Relaxed structures: Im-3m W(110) on Imma Ca3GeO(110)

11 cells of W(110) on 2 of Ca3GeO(110), with [3-3-1] along [001]; the film is strained by +2.4% and −3.5% in the plane and +0.5% along its normal. The learned potential PET-MAD placed the film on the substrate, for up to three pairs of terminations. DFT then relaxed up to 6 Å on each side of the interface, with the rest of the substrate held and the rest of the film rigid, and the same atoms of each slab alone.

The interface (Ca54Ge18O18W66), relaxed in r2SCAN+rVV10:
156
Lattice="-3.3475 5.7697 0 -9.9448 -5.7697 0 0 0 50.4" pbc="T T F"
O -3.311 5.613 6.967
Ca -2.651 3.784 7.703
Ca -8.615 -4.565 7.903
Ca -1.782 0.26 7.873
Ca -8.481 0.918 7.984
Ge -9.687 -1.805 8.143
Ca -5.13 1.256 8.075
Ge -6.911 3.677 8.111
Ca -6.562 -1.841 8.25
O -3.294 1.864 9.164
O -6.657 -3.849 9.305
Ca -11.454 -3.15 10.588
Ca -10.179 -0.079 10.578
Ca -3.532 -0.044 10.623
Ge -6.633 0.027 10.688
Ca -8.189 2.637 10.748
Ca -4.834 3.106 10.684
Ge -3.358 5.761 10.73
Ca -8.207 -2.819 10.795
O -9.972 -1.925 12.056
O -3.315 -1.906 12.051
Ca -11.768 -1.043 13.257
Ca -5.122 -1.043 13.257
Ge -6.63 -3.837 13.376
Ca -8.443 -0.712 13.376
Ca -1.797 -0.712 13.376
Ge -3.332 1.933 13.376
Ca -9.804 -3.76 13.494
Ca -6.505 2.01 13.494
O -9.941 -5.768 14.731
O -6.642 0.002 14.731
Ca -6.78 -2.005 15.967
Ca -3.481 3.764 15.967
Ge -9.953 -1.929 16.086
Ca -11.488 0.716 16.086
Ca -4.842 0.716 16.086
Ge -6.655 3.841 16.086
Ca -8.163 1.048 16.204
Ca -1.517 1.048 16.204
O -6.627 -3.845 17.441
O -3.328 1.925 17.441
Ca -8.438 -2.967 18.677
Ca -5.139 2.802 18.677
Ge -9.947 -5.761 18.796
Ca -11.759 -2.636 18.796
Ca -5.113 -2.636 18.796
Ge -6.648 0.009 18.796
Ca -9.822 0.086 18.914
Ca -3.175 0.086 18.914
O -9.959 -1.922 20.151
O -3.312 -1.922 20.151
Ca -10.096 -3.929 21.388
Ca -6.797 1.84 21.388
Ca -8.158 -1.208 21.506
Ge -9.971 1.917 21.506
Ge -3.325 1.917 21.506
Ca -4.859 4.562 21.506
Ca -11.48 -0.876 21.625
Ca -4.833 -0.876 21.625
O -9.943 -5.769 22.861
O -6.644 0.001 22.861
Ca -8.455 0.878 24.098
Ca -1.809 0.878 24.098
Ca -8.43 -4.56 24.216
Ge -9.964 -1.915 24.216
Ge -3.318 -1.915 24.216
Ca -5.131 1.21 24.216
Ca -6.492 -1.838 24.335
Ca -3.193 3.931 24.335
O -6.624 -3.843 25.592
O -3.321 1.929 25.58
Ca -11.449 -3.062 26.835
Ca -10.118 -0.068 26.827
Ca -3.481 -0.079 26.839
Ca -8.104 2.628 26.835
Ge -6.598 -0.006 26.897
Ge -0.029 -0.001 26.928
Ca -4.842 3.044 26.945
Ca -8.127 -2.765 27.095
O -10.01 -1.893 28.23
O -6.622 3.744 28.201
Ca -10.013 -3.822 29.576
Ca -5.083 -1.448 29.59
Ca -11.788 -1.03 29.554
Ca -6.116 1.754 29.615
Ca -1.928 -0.853 29.689
Ca -8.425 -0.71 29.718
Ge -7.019 -3.785 29.857
Ge -3.165 1.963 29.986
O -6.493 -0.183 30.669
W -4.301 3.059 32.242
W -8.757 -3.749 32.319
W -6.416 -1.689 32.331
W -3.859 0.421 32.309
W -9.409 1.459 32.264
W -1.585 2.545 32.276
W -1.188 -0.076 32.405
W -6.784 0.931 32.423
W -6.962 3.571 32.368
W -9.246 -1.195 32.499
W -11.854 -0.616 32.456
W -5.193 -0.636 34.549
W -10.025 -4.818 34.588
W -7.593 -2.743 34.562
W -10.318 -2.212 34.614
W -2.47 -1.168 34.565
W -7.908 -0.098 34.587
W -10.643 0.43 34.609
W -2.794 1.47 34.55
W -5.486 1.982 34.56
W -8.231 2.52 34.577
W -3.091 4.077 34.574
W -8.803 -3.778 36.835
W -6.393 -1.677 36.817
W -9.114 -1.161 36.83
W -11.845 -0.633 36.825
W -1.271 -0.113 36.818
W -3.987 0.409 36.814
W -6.703 0.942 36.817
W -9.428 1.47 36.822
W -1.59 2.506 36.829
W -4.301 3.032 36.819
W -7.019 3.558 36.813
W -10.008 -4.831 39.071
W -7.6 -2.733 39.071
W -10.321 -2.208 39.071
W -2.471 -1.159 39.071
W -5.192 -0.635 39.071
W -7.913 -0.11 39.071
W -10.634 0.414 39.071
W -2.784 1.463 39.071
W -5.505 1.988 39.071
W -8.226 2.512 39.071
W -3.097 4.086 39.071
W -8.801 -3.781 41.309
W -6.393 -1.683 41.309
W -9.114 -1.158 41.309
W -11.835 -0.633 41.309
W -1.264 -0.109 41.309
W -3.985 0.416 41.309
W -6.706 0.94 41.309
W -9.428 1.465 41.309
W -1.577 2.514 41.309
W -4.298 3.038 41.309
W -7.02 3.563 41.309
W -10.004 -4.829 43.469
W -7.596 -2.731 43.469
W -10.317 -2.206 43.469
W -2.467 -1.157 43.469
W -5.188 -0.633 43.469
W -7.909 -0.108 43.469
W -10.63 0.416 43.469
W -2.78 1.465 43.469
W -5.501 1.99 43.469
W -8.222 2.514 43.469
W -3.093 4.088 43.469

The strained slab of Im-3m W(110) alone (W66), relaxed in r2SCAN+rVV10:
66
Lattice="-3.3475 5.7697 0 -9.9448 -5.7697 0 0 0 25.6" pbc="T T F"
W -8.812 -3.807 7.25
W -6.404 -1.708 7.25
W -9.126 -1.184 7.25
W -11.846 -0.66 7.25
W -1.276 -0.135 7.25
W -3.997 0.39 7.25
W -6.718 0.914 7.25
W -9.439 1.439 7.25
W -1.589 2.488 7.25
W -4.31 3.012 7.25
W -7.031 3.537 7.25
W -10.017 -4.856 9.425
W -7.609 -2.758 9.425
W -10.33 -2.233 9.425
W -2.48 -1.184 9.425
W -5.201 -0.66 9.425
W -7.922 -0.135 9.425
W -10.643 0.389 9.425
W -2.793 1.438 9.425
W -5.514 1.963 9.425
W -8.235 2.487 9.425
W -3.106 4.061 9.426
W -8.813 -3.807 11.672
W -6.405 -1.709 11.672
W -9.126 -1.184 11.672
W -11.848 -0.66 11.672
W -1.276 -0.135 11.672
W -3.997 0.389 11.672
W -6.718 0.914 11.672
W -9.44 1.438 11.672
W -1.589 2.487 11.672
W -4.311 3.012 11.672
W -7.032 3.536 11.672
W -10.018 -4.856 13.924
W -7.61 -2.758 13.924
W -10.331 -2.233 13.924
W -2.481 -1.184 13.924
W -5.202 -0.66 13.924
W -7.923 -0.135 13.924
W -10.644 0.389 13.924
W -2.794 1.438 13.924
W -5.515 1.963 13.924
W -8.236 2.487 13.924
W -3.107 4.061 13.924
W -8.811 -3.806 16.162
W -6.403 -1.708 16.162
W -9.124 -1.183 16.162
W -11.845 -0.658 16.162
W -1.274 -0.134 16.162
W -3.995 0.391 16.162
W -6.716 0.915 16.162
W -9.438 1.44 16.162
W -1.587 2.489 16.162
W -4.309 3.013 16.162
W -7.03 3.538 16.162
W -10.014 -4.854 18.321
W -7.606 -2.756 18.321
W -10.327 -2.231 18.321
W -2.477 -1.182 18.321
W -5.198 -0.658 18.321
W -7.919 -0.133 18.321
W -10.64 0.391 18.321
W -2.79 1.44 18.321
W -5.511 1.965 18.321
W -8.232 2.489 18.321
W -3.103 4.063 18.321

The interface (Ca54Ge18O18W66), relaxed in r2SCAN+rVV10:
156
Lattice="-3.3475 5.7697 0 -9.9448 -5.7697 0 0 0 51.2" pbc="T T F"
Ca -2.88 3.487 6.628
Ca -8.518 -4.513 6.744
Ge -9.963 -1.896 6.694
Ca -7.123 -1.424 6.905
O -6.804 -3.586 7.931
O -3.251 1.999 8.102
Ca -3.367 -0.02 8.941
Ca -10 -0.093 9.009
Ca -11.312 -3.203 9.199
Ca -8.254 2.61 9.209
Ge -3.311 5.631 9.252
Ge -6.574 0.044 9.399
Ca -4.757 2.848 9.484
Ca -8.107 -2.813 9.591
O -6.659 3.83 10.527
O -9.931 -1.913 10.671
Ca -11.752 -1.048 11.811
Ca -5.073 -1.013 11.821
Ca -1.778 -0.712 11.914
Ca -8.447 -0.686 12
Ge -9.962 1.93 12.019
Ge -3.303 1.899 12.043
Ca -9.804 -3.76 12.087
Ca -6.505 2.01 12.087
O -9.941 -5.768 13.324
O -6.642 0.002 13.324
Ca -6.78 -2.005 14.56
Ca -3.481 3.764 14.56
Ge -9.953 -1.929 14.679
Ca -11.488 0.716 14.679
Ca -4.842 0.716 14.679
Ge -6.655 3.841 14.679
Ca -8.163 1.048 14.797
Ca -1.517 1.048 14.797
O -6.627 -3.845 16.034
O -3.328 1.925 16.034
Ca -8.438 -2.967 17.27
Ca -5.139 2.802 17.27
Ge -9.947 -5.761 17.389
Ca -11.759 -2.636 17.389
Ca -5.113 -2.636 17.389
Ge -6.648 0.009 17.389
Ca -9.822 0.086 17.508
Ca -3.175 0.086 17.508
O -9.959 -1.922 18.744
O -3.312 -1.922 18.744
Ca -10.096 -3.929 19.981
Ca -6.797 1.84 19.981
Ca -8.158 -1.208 20.099
Ge -9.971 1.917 20.099
Ge -3.325 1.917 20.099
Ca -4.859 4.562 20.099
Ca -11.48 -0.876 20.218
Ca -4.833 -0.876 20.218
O -9.943 -5.769 21.454
O -6.644 0.001 21.454
Ca -8.455 0.878 22.691
Ca -1.809 0.878 22.691
Ca -8.43 -4.56 22.809
Ge -9.964 -1.915 22.809
Ge -3.318 -1.915 22.809
Ca -5.131 1.21 22.809
Ca -6.492 -1.838 22.928
Ca -3.193 3.931 22.928
O -6.629 -3.846 24.165
O -3.33 1.924 24.165
Ca -10.021 -0.105 25.331
Ca -3.373 -0.138 25.26
Ge -6.649 0.012 25.407
Ge -0.038 -0.015 25.398
Ca -8.187 2.623 25.502
Ca -4.887 2.848 25.684
Ca -8.265 -2.926 25.765
Ca -1.565 2.695 25.833
O -6.643 3.849 26.849
O -9.979 -1.709 26.888
Ca -5.178 -0.954 27.784
Ca -1.72 -0.557 27.997
Ca -11.739 -0.434 28.056
Ge -9.836 1.971 28.057
Ca -8.397 -0.802 28.286
Ge -3.424 1.968 28.308
Ca -6.704 1.976 28.565
O -3.481 5.629 29.446
O -6.429 -0.244 29.46
Ca -10.468 -4.047 30.404
Ca -6.447 -2.365 30.652
Ca -4.618 0.501 30.681
Ca -3.666 3.875 30.715
Ge -6.705 3.467 31.445
W -10.029 -2.303 33.407
W -5.221 1.919 33.443
W -9.724 -4.905 33.51
W -7.366 -2.857 33.548
W -2.145 -1.163 33.465
W -4.924 -0.736 33.481
W -7.634 -0.231 33.488
W -10.343 0.322 33.46
W -2.486 1.436 33.457
W -7.984 2.374 33.46
W -2.752 4.035 33.567
W -8.52 -3.86 35.697
W -11.237 -3.342 35.696
W -6.095 -1.767 35.69
W -8.835 -1.237 35.683
W -11.537 -0.723 35.694
W -0.984 -0.179 35.714
W -3.702 0.333 35.668
W -6.427 0.86 35.671
W -9.147 1.368 35.702
W -4.029 2.956 35.691
W -6.734 3.477 35.678
W -9.723 -4.92 37.938
W -7.313 -2.811 37.937
W -10.033 -2.292 37.938
W -2.19 -1.241 37.932
W -4.904 -0.716 37.925
W -7.62 -0.192 37.935
W -10.344 0.335 37.937
W -2.505 1.382 37.936
W -5.221 1.905 37.927
W -7.936 2.431 37.932
W -2.812 4 37.939
W -8.518 -3.864 40.184
W -11.239 -3.34 40.184
W -6.11 -1.766 40.184
W -8.831 -1.242 40.184
W -11.552 -0.717 40.184
W -0.981 -0.193 40.184
W -3.702 0.332 40.184
W -6.423 0.856 40.184
W -9.144 1.381 40.184
W -4.015 2.954 40.184
W -6.736 3.479 40.184
W -9.719 -4.912 42.421
W -7.311 -2.814 42.421
W -10.032 -2.289 42.421
W -2.182 -1.24 42.421
W -4.903 -0.716 42.421
W -7.624 -0.191 42.421
W -10.345 0.333 42.421
W -2.495 1.382 42.421
W -5.216 1.907 42.421
W -7.937 2.431 42.421
W -2.808 4.005 42.421
W -8.513 -3.862 44.581
W -11.234 -3.338 44.581
W -6.105 -1.764 44.581
W -8.826 -1.24 44.581
W -11.548 -0.715 44.581
W -0.976 -0.191 44.581
W -3.697 0.334 44.581
W -6.419 0.858 44.581
W -9.14 1.383 44.581
W -4.011 2.956 44.581
W -6.732 3.481 44.581
